Relaxed structures: P42/mnm SnO2(100) on Cc BiScO3(010)

6 cells of SnO2(100) on 1 of BiScO3(010), with [001] along [100]; the film is strained by +2.7% and +0.2% in the plane and −1.8% along its normal. The learned potential PET-MAD placed the film on the substrate, for up to three pairs of terminations. DFT then relaxed up to 6 Å on each side of the interface, with the rest of the substrate held and the rest of the film rigid, and the same atoms of each slab alone.

The interface (28 Bi, 180 O, 28 Sc and 48 Sn atoms), relaxed in r2SCAN+rVV10:
284
Lattice="9.8554 0 0 3.1643 9.5394 0 0 0 53.76" pbc="T T F"
O 7.744 7.409 7.423
O 2.59 7.514 7.473
O 6.696 0.191 7.758
O 5.26 9.184 7.787
O 3.398 2.335 8.22
Bi 4.428 7.354 8.311
Bi 7.872 9.281 8.271
O 6.529 4.521 8.471
Sc 11.245 8.618 8.611
Sc 7.896 6.057 8.798
Sc 1.803 1.287 8.87
Sc 4.739 3.571 8.938
Bi 7.828 2.641 9.014
O 9.546 0.689 9.113
Bi 11.278 4.926 9.135
O 10.018 6.947 9.209
O 9.033 4.473 9.614
O 3.651 4.884 9.95
O 5.853 2.31 10.015
O 1.302 2.957 10.13
O 3.156 7.679 10.203
O 7.553 7.339 10.364
O 2.153 0.262 10.582
O 10.587 9.199 10.63
Bi 9.796 0.09 11.173
O 8.321 2.323 11.177
O 11.109 5.437 11.256
Bi 9.661 7.333 11.322
Sc 9.81 3.663 11.586
Sc 3.261 6.061 11.622
Sc 6.537 1.275 11.677
Sc 6.406 8.463 11.708
Bi 3.117 2.504 11.953
O 4.633 0.48 12.064
Bi 6.526 4.78 12.05
O 5.16 6.797 12.101
O 1.119 2.531 12.89
O 6.078 2.873 12.934
O 3.684 4.45 12.878
O 8.568 4.82 12.856
O 6.986 0.05 13.344
O 2.702 7.301 13.31
O 7.661 7.643 13.266
O 5.266 9.22 13.322
O 3.53 2.054 14.148
Bi 4.948 0.025 14.197
O 6.171 5.288 14.151
Bi 4.718 7.301 14.214
Sc 4.845 3.665 14.519
Sc 8.108 6.053 14.539
Sc 1.598 1.283 14.556
Sc 11.355 8.434 14.577
O 9.517 0.518 14.945
Bi 8.063 2.531 14.882
Bi 1.602 4.795 14.898
O 10.04 6.824 14.948
O 6.047 2.531 15.785
O 1.151 2.873 15.829
O 8.611 4.45 15.774
O 3.641 4.82 15.752
O 2.059 0.05 16.239
O 7.629 7.301 16.206
O 2.733 7.643 16.162
O 10.193 9.22 16.217
O 8.457 2.054 17.044
O 11.099 5.288 17.046
Bi 0.02 0.025 17.093
Bi 9.646 7.301 17.11
Sc 9.773 3.665 17.414
Sc 3.18 6.053 17.435
Sc 6.526 1.283 17.452
Sc 6.427 8.434 17.472
O 4.589 0.518 17.84
Bi 3.136 2.531 17.777
Bi 6.53 4.795 17.794
O 5.112 6.824 17.843
O 8.568 4.82 18.648
O 1.119 2.531 18.681
O 6.078 2.873 18.725
O 3.684 4.45 18.669
O 6.986 0.05 19.135
O 2.702 7.301 19.102
O 7.661 7.643 19.058
O 5.266 9.22 19.113
O 3.53 2.054 19.939
O 6.171 5.288 19.942
Bi 4.948 0.025 19.988
Bi 4.718 7.301 20.005
Sc 1.598 1.283 20.348
Sc 4.845 3.665 20.31
Sc 8.108 6.053 20.33
Sc 11.355 8.434 20.368
O 9.517 0.518 20.736
Bi 8.063 2.531 20.673
Bi 1.602 4.795 20.69
O 10.04 6.824 20.739
O 3.641 4.82 21.543
O 6.047 2.531 21.576
O 1.151 2.873 21.62
O 8.611 4.45 21.565
O 2.051 0.004 21.995
O 2.701 7.625 21.953
O 10.21 9.222 21.98
O 7.619 7.218 22.078
O 8.454 2.114 22.846
O 11.08 5.316 22.82
Bi 9.687 7.269 22.862
Bi 3.193 9.53 22.895
Sc 6.624 1.235 23.238
Sc 9.778 3.669 23.173
Sc 3.203 6.082 23.232
Sc 6.352 8.404 23.261
O 4.696 0.348 23.537
Bi 3.659 2.502 23.544
Bi 6.518 4.926 23.512
O 5.095 6.789 23.462
O 5.723 2.878 24.314
O 8.607 4.999 24.347
O 3.531 4.493 24.623
O 0.967 2.813 24.82
O 4.84 9.376 24.772
O 7.327 0.255 24.929
O 2.575 7.252 24.861
O 7.126 7.686 25.122
O 3.69 1.883 25.582
O 6.188 5.194 25.602
Bi 8.187 9.457 25.797
Bi 11.308 4.76 25.904
Bi 4.686 7.513 25.974
Sc 1.782 1.398 26.122
Sc 8.047 6.028 26.093
Sc 11.244 8.3 26.113
Sc 4.766 3.756 26.212
O 9.51 7.44 26.374
Bi 8.176 2.349 26.483
O 9.314 4.21 26.981
O 2.721 3.572 27.206
O 5.677 9.292 27.238
O 3.005 8.205 27.359
O 10.061 1.51 27.473
O 6.394 3.191 27.483
O 7.692 0.468 27.73
O 4.603 5.367 27.8
O 4.794 0.794 28.131
O 11.206 5.79 28.062
O 7.742 5.891 28.142
Sn 9.576 0.018 28.799
Sn 6.253 4.719 28.89
Sn 2.933 4.778 28.897
Sn 9.517 4.933 28.885
Sn 6.323 0.051 29.135
Sn 6.336 9.513 29.06
O 1.278 3.84 29.805
O 7.959 3.843 29.804
O 4.58 8.722 29.795
O 4.587 3.846 29.856
O 7.895 8.496 29.87
O 11.128 8.632 29.86
O 9.539 1.438 30.32
O 2.997 1.521 30.323
O 2.962 6.272 30.34
O 6.307 1.532 30.444
O 6.18 6.225 30.367
O 9.523 6.25 30.418
Sn 1.322 2.394 31.23
Sn 4.571 7.18 31.245
Sn 7.952 2.432 31.287
Sn 4.623 2.458 31.31
Sn 7.846 7.094 31.303
Sn 11.162 7.163 31.281
O 2.952 3.305 32.196
O 6.286 3.336 32.198
O 9.568 3.299 32.206
O 2.936 8.082 32.188
O 6.209 8.092 32.167
O 9.489 8.081 32.195
O 1.372 0.918 32.66
O 4.65 0.929 32.667
O 7.947 0.93 32.688
O 4.594 5.698 32.686
O 7.884 5.667 32.701
O 11.169 5.692 32.689
Sn 3.022 0.021 33.603
Sn 6.308 0.021 33.603
Sn 9.593 0.021 33.603
Sn 2.962 4.791 33.603
Sn 6.247 4.791 33.603
Sn 9.532 4.791 33.603
O 1.326 3.913 34.548
O 4.611 3.913 34.548
O 7.896 3.913 34.548
O 4.551 8.683 34.548
O 7.836 8.683 34.548
O 11.121 8.683 34.548
O 3 1.53 34.991
O 6.285 1.53 34.991
O 9.57 1.53 34.991
O 2.939 6.299 34.991
O 6.224 6.299 34.991
O 9.509 6.299 34.991
Sn 1.35 2.405 35.937
Sn 4.635 2.405 35.937
Sn 7.92 2.405 35.937
Sn 4.574 7.175 35.937
Sn 7.86 7.175 35.937
Sn 11.145 7.175 35.937
O 2.986 3.284 36.88
O 6.271 3.284 36.88
O 9.556 3.284 36.88
O 2.925 8.054 36.88
O 6.21 8.054 36.88
O 9.495 8.054 36.88
O 1.372 0.898 37.327
O 4.658 0.898 37.327
O 7.943 0.898 37.327
O 4.597 5.668 37.327
O 7.882 5.668 37.327
O 11.168 5.668 37.327
Sn 3.022 0.021 38.272
Sn 6.308 0.021 38.272
Sn 9.593 0.021 38.272
Sn 2.962 4.791 38.272
Sn 6.247 4.791 38.272
Sn 9.532 4.791 38.272
O 1.326 3.913 39.217
O 4.611 3.913 39.217
O 7.896 3.913 39.217
O 4.551 8.683 39.217
O 7.836 8.683 39.217
O 11.121 8.683 39.217
O 3 1.53 39.66
O 6.285 1.53 39.66
O 9.57 1.53 39.66
O 2.939 6.299 39.66
O 6.224 6.299 39.66
O 9.509 6.299 39.66
Sn 1.35 2.405 40.605
Sn 4.635 2.405 40.605
Sn 7.92 2.405 40.605
Sn 4.574 7.175 40.605
Sn 7.86 7.175 40.605
Sn 11.145 7.175 40.605
O 2.985 3.305 41.525
O 6.27 3.305 41.525
O 9.556 3.305 41.525
O 2.925 8.074 41.525
O 6.21 8.074 41.525
O 9.495 8.074 41.525
O 1.372 0.925 42.019
O 4.657 0.925 42.019
O 7.942 0.925 42.019
O 4.597 5.695 42.019
O 7.882 5.695 42.019
O 11.167 5.695 42.019
Sn 3.021 0.015 42.936
Sn 6.306 0.015 42.936
Sn 9.592 0.015 42.936
Sn 2.961 4.785 42.936
Sn 6.246 4.785 42.936
Sn 9.531 4.785 42.936
O 1.324 3.851 43.832
O 4.61 3.851 43.832
O 7.895 3.851 43.832
O 4.549 8.621 43.832
O 7.834 8.621 43.832
O 11.119 8.621 43.832
O 3.001 1.386 44.429
O 6.286 1.386 44.429
O 9.571 1.386 44.429
O 2.94 6.155 44.429
O 6.225 6.155 44.429
O 9.51 6.155 44.429
Sn 1.341 2.468 45.308
Sn 4.626 2.468 45.308
Sn 7.911 2.468 45.308
Sn 4.566 7.238 45.308
Sn 7.851 7.238 45.308
Sn 11.136 7.238 45.308
O 2.981 3.041 46.331
O 6.266 3.041 46.331
O 9.551 3.041 46.331
O 2.92 7.81 46.331
O 6.205 7.81 46.331
O 9.491 7.81 46.331

The strained slab of P42/mnm SnO2(100) alone (96 O and 48 Sn atoms), relaxed in r2SCAN+rVV10:
144
Lattice="9.8554 0 0 3.1643 9.5394 0 0 0 32" pbc="T T F"
O 1.366 0.674 6.788
O 4.651 0.673 6.787
O 7.936 0.674 6.788
O 4.591 5.443 6.788
O 7.877 5.443 6.788
O 11.162 5.444 6.788
Sn 3.013 0.087 7.803
Sn 6.298 0.086 7.803
Sn 9.583 0.087 7.803
Sn 2.953 4.856 7.803
Sn 6.238 4.856 7.803
Sn 9.523 4.856 7.803
O 1.329 3.764 8.676
O 4.615 3.764 8.675
O 7.9 3.764 8.676
O 4.553 8.534 8.676
O 7.838 8.534 8.676
O 11.124 8.534 8.676
O 2.997 1.461 9.276
O 6.283 1.462 9.276
O 9.568 1.461 9.277
O 2.936 6.231 9.276
O 6.222 6.231 9.275
O 9.507 6.231 9.276
Sn 1.349 2.399 10.174
Sn 4.634 2.399 10.173
Sn 7.919 2.399 10.174
Sn 4.573 7.169 10.173
Sn 7.858 7.169 10.173
Sn 11.143 7.169 10.174
O 2.985 3.31 11.087
O 6.269 3.311 11.086
O 9.555 3.31 11.088
O 2.924 8.08 11.087
O 6.209 8.081 11.086
O 9.494 8.08 11.087
O 1.371 0.918 11.578
O 4.656 0.918 11.578
O 7.942 0.918 11.579
O 4.596 5.687 11.579
O 7.881 5.688 11.579
O 11.166 5.688 11.578
Sn 3.022 0.018 12.499
Sn 6.307 0.018 12.499
Sn 9.592 0.018 12.499
Sn 2.961 4.788 12.499
Sn 6.246 4.788 12.499
Sn 9.531 4.788 12.499
O 1.325 3.91 13.444
O 4.611 3.91 13.444
O 7.896 3.91 13.444
O 4.55 8.68 13.444
O 7.835 8.68 13.444
O 11.12 8.68 13.444
O 2.999 1.527 13.887
O 6.284 1.527 13.887
O 9.569 1.527 13.887
O 2.938 6.296 13.887
O 6.223 6.296 13.887
O 9.509 6.296 13.887
Sn 1.349 2.402 14.833
Sn 4.634 2.402 14.833
Sn 7.919 2.402 14.833
Sn 4.574 7.172 14.833
Sn 7.859 7.172 14.833
Sn 11.144 7.172 14.833
O 2.985 3.281 15.776
O 6.27 3.281 15.776
O 9.555 3.281 15.776
O 2.924 8.051 15.776
O 6.21 8.051 15.776
O 9.495 8.051 15.776
O 1.372 0.895 16.223
O 4.657 0.895 16.223
O 7.942 0.895 16.223
O 4.596 5.665 16.223
O 7.882 5.665 16.223
O 11.167 5.665 16.223
Sn 3.022 0.018 17.168
Sn 6.307 0.018 17.168
Sn 9.592 0.018 17.168
Sn 2.961 4.788 17.168
Sn 6.246 4.788 17.168
Sn 9.531 4.788 17.168
O 1.325 3.91 18.113
O 4.611 3.91 18.113
O 7.896 3.91 18.113
O 4.55 8.68 18.113
O 7.835 8.68 18.113
O 11.12 8.68 18.113
O 2.999 1.527 18.556
O 6.284 1.527 18.556
O 9.569 1.527 18.556
O 2.938 6.296 18.556
O 6.223 6.296 18.556
O 9.509 6.296 18.556
Sn 1.349 2.402 19.501
Sn 4.634 2.402 19.501
Sn 7.919 2.402 19.501
Sn 4.574 7.172 19.501
Sn 7.859 7.172 19.501
Sn 11.144 7.172 19.501
O 2.984 3.301 20.421
O 6.269 3.301 20.421
O 9.555 3.301 20.421
O 2.924 8.071 20.421
O 6.209 8.071 20.421
O 9.494 8.071 20.421
O 1.371 0.922 20.915
O 4.656 0.922 20.915
O 7.941 0.922 20.915
O 4.596 5.692 20.915
O 7.881 5.692 20.915
O 11.166 5.692 20.915
Sn 3.021 0.012 21.832
Sn 6.306 0.012 21.832
Sn 9.591 0.012 21.832
Sn 2.96 4.782 21.832
Sn 6.245 4.782 21.832
Sn 9.53 4.782 21.832
O 1.324 3.848 22.729
O 4.609 3.848 22.729
O 7.894 3.848 22.729
O 4.548 8.618 22.729
O 7.833 8.618 22.729
O 11.119 8.618 22.729
O 3 1.383 23.325
O 6.285 1.383 23.325
O 9.57 1.383 23.325
O 2.939 6.152 23.325
O 6.224 6.152 23.325
O 9.51 6.152 23.325
Sn 1.34 2.465 24.204
Sn 4.625 2.465 24.204
Sn 7.91 2.465 24.204
Sn 4.565 7.235 24.204
Sn 7.85 7.235 24.204
Sn 11.135 7.235 24.204
O 2.98 3.038 25.227
O 6.265 3.038 25.227
O 9.55 3.038 25.227
O 2.919 7.807 25.227
O 6.205 7.807 25.227
O 9.49 7.807 25.227
